Relaxed crystal structures

BaCa2Cl6 (P-31m), relaxed in r2SCAN+rVV10:
{"group": "P-31m", "cell": {"a": 7.047, "c": 6.483}, "sites": [["Ba", "1a", 0, 0, 0], ["Ca", "2d", "1/3", "2/3", 0.5], ["Cl", "6k", 0.3611, 0, 0.2652]]}

BaCl2 (Fm-3m), relaxed in PBEsol:
{"group": "Fm-3m", "cell": {"a": 7.226}, "sites": [["Ba", "4a", 0, 0, 0], ["Cl", "8c", 0.25, 0.25, 0.25]]}

BaHfCl6 (R-3), relaxed in r2SCAN+rVV10:
{"group": "R-3", "cell": {"a": 6.623, "c": 18.556}, "sites": [["Hf", "3a", 0, 0, 0], ["Ba", "3b", 0, 0, 0.5], ["Cl", "18f", 0.327, 0.2726, 0.0756]]}

Ba3PbCl8 (Pm-3m), relaxed in r2SCAN+rVV10:
{"group": "Pm-3m", "cell": {"a": 7.206}, "sites": [["Pb", "1a", 0, 0, 0], ["Ba", "3c", 0, 0.5, 0.5], ["Cl", "8g", 0.2446, 0.2446, 0.2446]]}

Ba7PbCl16 (Fm-3m), relaxed in r2SCAN+rVV10:
{"group": "Fm-3m", "cell": {"a": 14.496}, "sites": [["Pb", "4a", 0, 0, 0], ["Ba", "4b", 0.5, 0.5, 0.5], ["Ba", "24d", 0, 0.25, 0.25], ["Cl", "32f", 0.1219, 0.1219, 0.1219], ["Cl", "32f", 0.3746, 0.3746, 0.3746]]}

Ba2BrCl3 (Pn-3m), relaxed in r2SCAN+rVV10:
{"group": "Pn-3m", "origin": 2, "cell": {"a": 7.39}, "sites": [["Ba", "4b", 0, 0, 0], ["Br", "2a", 0.25, 0.25, 0.25], ["Cl", "6d", 0.25, 0.75, 0.75]]}

BaHfCl6 (P-31c), relaxed in r2SCAN+rVV10:
{"group": "P-31c", "cell": {"a": 6.621, "c": 12.937}, "sites": [["Ba", "2b", 0, 0, 0], ["Hf", "2c", "1/3", "2/3", 0.25], ["Cl", "12i", 0.3618, 0.3794, 0.1405]]}

Ba7PbCl16 (Fm-3m), relaxed in PBEsol:
{"group": "Fm-3m", "cell": {"a": 14.376}, "sites": [["Pb", "4a", 0, 0, 0], ["Ba", "4b", 0.5, 0.5, 0.5], ["Ba", "24d", 0, 0.25, 0.25], ["Cl", "32f", 0.1221, 0.1221, 0.1221], ["Cl", "32f", 0.3746, 0.3746, 0.3746]]}

Ba7PbCl16 (Pm), relaxed in r2SCAN+rVV10:
{"group": "Pm", "cell": {"a": 7.79, "b": 9.389, "c": 9.363, "beta": 89.56}, "sites": [["Pb", "1a", 0.2486, 0, 0.119], ["Ba", "1b", 0.2624, 0.5, 0.141], ["Ba", "1a", 0.7636, 0, 0.3939], ["Ba", "1b", 0.7614, 0.5, 0.4057], ["Ba", "2c", 0.7605, 0.2492, 0.902], ["Ba", "2c", 0.2661, 0.248, 0.6358], ["Cl", "1a", 0.1681, 0, 0.4376], ["Cl", "1b", 0.1539, 0.5, 0.4521], ["Cl", "1a", 0.6357, 0, 0.0891], ["Cl", "1b", 0.6576, 0.5, 0.0897], ["Cl", "2c", 0.8724, 0.2452, 0.59], ["Cl", "2c", 0.3614, 0.2433, 0.955], ["Cl", "1a", 0.0442, 0, 0.8545], ["Cl", "1b", 0.0433, 0.5, 0.8488], ["Cl", "1a", 0.5441, 0, 0.6924], ["Cl", "1b", 0.543, 0.5, 0.7002], ["Cl", "2c", 0.9832, 0.2417, 0.1874], ["Cl", "2c", 0.4899, 0.2591, 0.3526]]}

Ba7PbCl16 (Pmmm), relaxed in r2SCAN+rVV10:
{"group": "Pmmm", "cell": {"a": 5.128, "b": 10.237, "c": 14.505}, "sites": [["Pb", "1a", 0, 0, 0], ["Ba", "1e", 0, 0.5, 0], ["Ba", "1c", 0, 0, 0.5], ["Ba", "1g", 0, 0.5, 0.5], ["Ba", "4v", 0.5, 0.2474, 0.2475], ["Cl", "2s", 0.5, 0, 0.1178], ["Cl", "2s", 0.5, 0, 0.3743], ["Cl", "2t", 0.5, 0.5, 0.1247], ["Cl", "2t", 0.5, 0.5, 0.3736], ["Cl", "4u", 0, 0.242, 0.1211], ["Cl", "4u", 0, 0.2497, 0.3736]]}
